Relaxed surfaces of Li2PdCl6 (P-31m)

Miller indices refer to the conventional cell with roughly a = 6.2 Å, c = 6.0 Å. A slab's termination, or an adsorbate's site, needn't be the most stable one. Unless it was free, the lattice is the bulk crystal's, which may come from another functional.

A (0001) slab (18 Cl, 6 Li and 3 Pd atoms), relaxed in r2SCAN+rVV10:
27
Lattice="6.1555 0 0 -3.0778 5.3308 0 0 0 28.933" pbc="T T F"
Cl 4.252 0 7.278
Cl 0.952 1.649 7.278
Cl -2.126 3.682 7.278
Pd 0 0 8.622
Li 3.078 1.777 8.618
Li 0 3.554 8.618
Cl 1.909 0 9.962
Cl -0.955 1.654 9.962
Cl 2.123 3.677 9.962
Cl 4.246 0 13.127
Cl 0.955 1.654 13.127
Cl -2.123 3.677 13.127
Pd 0 0 14.466
Li 3.078 1.777 14.466
Li 0 3.554 14.466
Cl 1.91 0 15.806
Cl -0.955 1.654 15.806
Cl 2.123 3.677 15.806
Cl 4.246 0 18.971
Cl 0.955 1.654 18.971
Cl -2.123 3.677 18.971
Pd 0 0 20.311
Li 3.078 1.777 20.315
Li 0 3.554 20.315
Cl 1.904 0 21.654
Cl -0.952 1.649 21.654
Cl 2.126 3.682 21.654

A (10-12) slab (24 Cl, 8 Li and 4 Pd atoms), relaxed in r2SCAN+rVV10:
36
Lattice="6.1555 0 0 0 12.2241 0 0 0 26.0659" pbc="T T F"
Cl 4.155 11.444 7.306
Cl 1.253 9.894 7.967
Li 0.04 11.874 8.512
Cl 4.092 8.487 8.8
Pd 3.115 10.577 9.196
Cl 2.081 0.41 9.536
Cl 0.976 6.638 9.749
Li 0.034 8.963 10.032
Cl 4.984 11.196 10.447
Cl 4.269 5.201 10.547
Li 3.101 7.426 10.86
Cl 2.12 9.722 11.136
Cl 0.964 3.744 11.352
Pd 0.02 5.846 11.722
Cl 5.225 7.94 12.104
Cl 4.016 1.994 12.371
Li 3.088 4.303 12.594
Cl 1.928 6.498 12.894
Cl 1.149 0.554 13.172
Li 6.146 2.748 13.472
Cl 5.217 5.057 13.694
Cl 4.008 11.336 13.962
Pd 3.058 1.205 14.344
Cl 2.114 3.308 14.714
Cl 0.958 9.554 14.93
Li 6.133 11.85 15.206
Cl 4.965 1.85 15.519
Cl 4.249 8.08 15.619
Li 3.044 10.313 16.034
Cl 2.102 0.414 16.317
Cl 0.997 6.641 16.53
Pd 6.119 8.699 16.87
Cl 5.141 10.789 17.266
Li 3.038 7.402 17.554
Cl 1.825 9.381 18.099
Cl 5.078 7.832 18.76

A (0001) slab (24 Cl, 8 Li and 4 Pd atoms), relaxed in r2SCAN+rVV10 with the first 12 atoms held:
36
Lattice="6.1555 0 0 -3.0778 5.3308 0 0 0 34.9128" pbc="T T F"
Pd 0 0 14.466
Li 3.078 1.777 14.466
Li 0 3.554 14.466
Cl 1.904 0 15.813
Cl -0.952 1.649 15.813
Cl 2.126 3.682 15.813
Cl 4.251 0 19.1
Cl 0.952 1.649 19.1
Cl -2.126 3.682 19.1
Pd 0 0 20.446
Li 3.078 1.777 20.446
Li 0 3.554 20.446
Cl 4.252 0 7.278
Cl 0.952 1.649 7.278
Cl -2.126 3.682 7.278
Pd 0 0 8.622
Li 3.078 1.777 8.618
Li 0 3.554 8.618
Cl 1.909 0 9.962
Cl -0.955 1.654 9.962
Cl 2.123 3.677 9.962
Cl 4.246 0 13.127
Cl 0.955 1.654 13.127
Cl -2.123 3.677 13.127
Cl 1.91 0 21.785
Cl -0.955 1.654 21.785
Cl 2.123 3.677 21.785
Cl 4.246 0 24.951
Cl 0.955 1.654 24.951
Cl -2.123 3.677 24.951
Pd 0 0 26.291
Li 3.078 1.777 26.295
Li 0 3.554 26.295
Cl 1.904 0 27.634
Cl -0.952 1.649 27.634
Cl 2.126 3.682 27.634
